Hexagonal RbTiPBr2 from first principles

The formula and the starting structure were drawn at random, so another structure may well be more stable.

We optimised the atoms and lattice with plane-wave PBEsol in VASP, keeping the symmetry. For comparison we relaxed it with the machine-learned potential PET-OMat-S.

Computing times, on virtual CPUs of a shared server
Method | k-points | One run
PBEsol (VASP) | 10×10×4 | 71 s on 1 CPU
r2SCAN (VASP) | 10×10×4 | 3.5 min on 1 CPU
PET-OMat-S | n/a | under 1 s on 1 CPU
One run is the wall time to compute the 5-atom cell from scratch, at fixed geometry with those k-points, plus any analysis of its bands, orbitals and charges, which differs between methods.

The density of states is a broadened average over interpolated bands, and can be 20% or more from the value at the Fermi level itself. The formation energy's elemental references include the Br2 molecule and orthorhombic P.

Property | Method and value
Formation energy (eV/atom) | PBEsol gives −1.074, PET-OMat-S gives −1.080
Volume per atom (Å³) | PBEsol gives 28.92, PET-OMat-S gives 30.39
Bulk modulus (GPa) | PBEsol gives 40, PET-OMat-S gives 35
Density of states at E_F (states/eV per atom) | PBEsol gives 0.26
Shear modulus (GPa) | PBEsol gives 9, PET-OMat-S gives 10
Highest phonon at Γ (cm⁻¹) | PBEsol gives 324, PET-OMat-S gives 294

It has no band gap in PBEsol, and the states at the Fermi level are mainly Ti d and P p.

At 0 K, PBEsol finds no imaginary vibration at the zone centre.

The crystal is hexagonal (P-6m2). Its primitive cell in extended XYZ format, in Å:
5
Lattice="2.0886 -3.6176 0 2.0886 3.6176 0 0 0 9.5681" pbc="T T T"
P 0 0 0
Ti 2.089 -1.206 0
Br 2.089 -1.206 7
Br 2.089 -1.206 2.568
Rb 2.089 1.206 4.784